Relaxed surfaces of GaZr4N3 (P63/mmc)

Miller indices refer to the conventional cell with roughly a = 3.3 Å, c = 24.7 Å. A slab's termination, or an adsorbate's site, needn't be the most stable one. Unless it was free, the lattice is the bulk crystal's, which may come from another functional.

A (10-10) slab (8 Ga, 24 N and 32 Zr atoms), relaxed in r2SCAN:
64
Lattice="3.2487 0 0 0 24.6304 0 0 0 30.943" pbc="T T F"
Ga 0 18.473 7.895
Zr 1.624 16.18 8.63
Zr 1.624 20.765 8.63
N 0 14.877 9.391
N 0 22.068 9.391
Ga 1.624 18.473 10.334
Zr 1.624 13.74 10.472
Zr 1.624 23.205 10.472
N 0 12.346 11.312
Zr 0 16.283 11.309
Zr 0 20.662 11.309
N 0 24.599 11.312
Zr 1.624 1.216 12.295
Zr 1.624 11.1 12.295
N 1.624 14.996 12.253
N 1.624 21.95 12.253
N 0 2.6 13.023
N 0 9.715 13.023
Ga 0 18.473 13.145
Zr 0 13.747 13.227
Zr 0 23.199 13.227
N 1.624 0.005 14.04
Zr 1.624 3.852 13.962
Zr 1.624 8.463 13.962
N 1.624 12.31 14.04
Zr 1.624 16.277 14.133
Zr 1.624 20.669 14.133
Ga 0 6.158 14.756
Zr 0 1.361 15.02
Zr 0 10.954 15.02
N 0 15.039 15.111
N 0 21.907 15.111
N 1.624 2.723 15.832
N 1.624 9.592 15.832
Zr 1.624 13.676 15.923
Zr 1.624 23.27 15.923
Ga 1.624 18.473 16.187
Zr 0 3.962 16.81
Zr 0 8.354 16.81
N 0 12.32 16.903
N 0 24.625 16.903
Zr 0 16.167 16.981
Zr 0 20.778 16.981
Zr 1.624 1.432 17.716
Zr 1.624 10.884 17.716
Ga 1.624 6.158 17.799
N 1.624 14.915 17.92
N 1.624 22.03 17.92
Zr 0 13.531 18.648
Zr 0 23.415 18.648
N 0 2.68 18.69
N 0 9.635 18.69
N 1.624 0.031 19.631
Zr 1.624 3.968 19.634
Zr 1.624 8.347 19.634
N 1.624 12.284 19.631
Zr 0 1.425 20.471
Zr 0 10.89 20.471
Ga 0 6.158 20.609
N 1.624 2.562 21.552
N 1.624 9.753 21.552
Zr 0 3.865 22.313
Zr 0 8.45 22.313
Ga 1.624 6.158 23.049

A (10-11) slab (8 Ga, 24 N and 32 Zr atoms), relaxed in r2SCAN with the first 42 atoms held:
64
Lattice="3.2487 0 0 1.6244 24.7905 0 0 0 31.0516" pbc="T T F"
N 1.624 14.107 11.759
N 3.249 23.833 11.926
N 3.249 8.768 12.093
Zr 3.249 12.739 12.546
N 1.624 21.11 12.559
Zr 1.624 7.386 12.879
Zr 3.249 0.29 13.012
Ga 3.249 17.502 13.091
N 1.624 11.278 13.324
Ga 3.249 5.053 13.556
Zr 3.249 22.265 13.635
Zr 1.624 15.169 13.768
N 1.624 1.446 14.088
Zr 3.249 9.817 14.101
Zr 1.624 19.622 14.277
N 3.249 13.788 14.554
N 1.624 23.513 14.721
N 1.624 8.448 14.888
Zr 3.249 2.614 15.166
Zr 1.624 12.419 15.342
N 3.249 20.79 15.354
Zr 3.249 7.067 15.674
Zr 3.249 24.761 15.808
Ga 1.624 17.183 15.886
N 3.249 10.958 16.119
Ga 1.624 4.734 16.352
Zr 1.624 21.946 16.43
Zr 3.249 14.85 16.563
N 3.249 1.126 16.884
Zr 1.624 9.497 16.896
Zr 3.249 19.303 17.072
N 1.624 13.468 17.349
N 3.249 23.194 17.516
N 3.249 8.129 17.683
Zr 1.624 2.295 17.961
Zr 3.249 12.1 18.137
N 1.624 20.471 18.149
Zr 1.624 6.748 18.47
Zr 1.624 24.442 18.603
N 1.624 10.639 18.914
Ga 3.249 4.415 19.147
Zr 3.249 21.627 19.225
Ga 3.249 18.077 7.892
Zr 1.624 15.698 8.317
Zr 1.624 20.303 8.839
N 3.249 14.31 8.917
N 3.249 21.515 9.734
Zr 1.624 13.038 9.852
Ga 1.624 17.811 10.291
N 3.249 11.543 10.547
Zr 1.624 22.553 10.932
Zr 3.249 15.498 10.982
Zr 1.624 10.205 11.442
Zr 3.249 19.913 11.489
Zr 3.249 9.165 19.604
N 1.624 0.784 19.677
N 1.624 22.781 20.313
N 1.624 7.892 20.541
Zr 3.249 1.984 20.764
Zr 3.249 6.51 21.15
Zr 3.249 24.108 21.298
Ga 1.624 4.22 21.826
N 3.249 0.362 22.5
Zr 1.624 1.542 23.306

A (10-12) slab (8 Ga, 24 N and 32 Zr atoms), relaxed in r2SCAN with the first 38 atoms held:
64
Lattice="3.2487 0 0 0 25.2649 0 0 0 30.4586" pbc="T T F"
Zr 0 14.571 11.987
Zr 0 24.505 12.333
N 0 7.767 12.357
N 1.624 13.111 12.616
Zr 1.624 21.638 12.64
Zr 1.624 6.308 12.986
Zr 0 18.94 12.986
Zr 0 11.664 13.247
Ga 0 3.914 13.401
N 1.624 0.27 13.53
N 1.624 10.126 13.858
N 0 22.758 13.858
N 1.624 19.982 14.186
Ga 0 16.338 14.315
Zr 0 8.588 14.469
Zr 0 1.312 14.73
Zr 1.624 13.944 14.73
N 1.624 7.141 15.1
Zr 1.624 23.879 15.076
N 0 12.485 15.359
Zr 0 21.012 15.383
Zr 0 5.681 15.728
Zr 1.624 18.314 15.728
Zr 1.624 11.037 15.99
Ga 1.624 3.288 16.144
N 0 24.908 16.273
N 0 9.499 16.601
N 1.624 22.132 16.601
N 0 19.356 16.928
Ga 1.624 15.711 17.058
Zr 1.624 7.961 17.211
Zr 1.624 0.685 17.473
Zr 0 13.318 17.473
N 0 6.514 17.843
Zr 0 23.252 17.819
N 1.624 11.858 18.102
Zr 1.624 20.385 18.126
Zr 1.624 5.055 18.471
Zr 0 20.281 7.757
N 1.624 21.37 8.681
Ga 0 17.444 8.935
Zr 1.624 15.077 9.346
N 0 13.634 9.806
Zr 0 22.277 9.996
Zr 1.624 19.571 10.23
Zr 1.624 12.268 10.597
N 0 10.701 11.134
N 1.624 23.477 11.126
N 0 20.641 11.445
Ga 1.624 16.984 11.512
Zr 1.624 9.268 11.871
Zr 0 10.357 18.587
Ga 0 2.641 18.947
N 1.624 24.249 19.013
N 1.624 8.925 19.325
N 0 21.413 19.333
Zr 0 7.357 19.861
Zr 0 0.055 20.229
Zr 1.624 22.614 20.463
N 1.624 5.992 20.653
Zr 0 4.548 21.112
Ga 1.624 2.182 21.524
N 0 23.52 21.778
Zr 1.624 24.61 22.701

A (10-13) slab (8 Ga, 24 N and 32 Zr atoms), relaxed in r2SCAN with the first 25 atoms held:
64
Lattice="3.2487 0 0 1.6244 26.0364 0 0 0 28.1855" pbc="T T F"
N 1.624 12.013 11.841
Zr 3.249 10.508 12.317
Zr 3.249 0.057 12.701
N 1.624 8.914 12.762
Zr 3.249 17.771 12.823
Zr 1.624 20.49 12.764
Zr 3.249 23.374 12.76
Zr 3.249 7.32 13.207
N 1.624 5.815 13.683
Ga 3.249 15.043 13.871
Zr 1.624 12.619 14.032
N 1.624 18.681 14.126
N 3.249 21.476 14.093
N 1.624 24.271 14.059
Zr 3.249 4.297 14.154
Ga 1.624 1.873 14.315
N 3.249 11.101 14.503
Zr 1.624 9.596 14.978
N 3.249 8.002 15.424
Zr 3.249 19.578 15.425
Zr 1.624 22.462 15.422
Zr 3.249 25.181 15.362
Zr 1.624 16.859 15.485
Zr 1.624 6.408 15.869
N 3.249 4.902 16.344
Zr 3.249 19.518 7.717
Ga 3.249 16.68 8.651
N 1.624 20.516 8.731
Zr 1.624 14.31 8.803
N 3.249 12.833 9.105
Zr 1.624 11.397 9.744
N 3.249 9.796 10.114
Zr 3.249 21.384 10.051
Zr 1.624 18.647 10.156
Zr 1.624 24.255 10.272
Zr 1.624 8.286 10.68
N 3.249 6.751 10.926
Ga 1.624 15.97 11.172
Zr 3.249 13.531 11.382
N 1.624 22.406 11.427
N 3.249 25.204 11.385
Zr 1.624 5.305 11.517
N 3.249 19.615 11.454
Ga 3.249 2.796 11.743
Ga 1.624 14.138 16.433
Zr 3.249 11.616 16.663
N 3.249 17.752 16.7
N 3.249 23.318 16.724
Zr 1.624 3.391 16.804
N 1.624 20.536 16.778
Ga 3.249 0.96 17.016
N 1.624 10.172 17.257
Zr 3.249 8.636 17.504
Zr 1.624 24.323 17.989
N 1.624 7.129 18.07
Zr 1.624 18.78 18.075
Zr 3.249 21.501 18.243
Zr 3.249 5.531 18.441
N 3.249 19.557 19.048
N 1.624 4.098 19.079
Zr 3.249 2.625 19.386
Ga 1.624 0.265 19.484
N 1.624 22.5 19.469
Zr 3.249 23.527 20.453
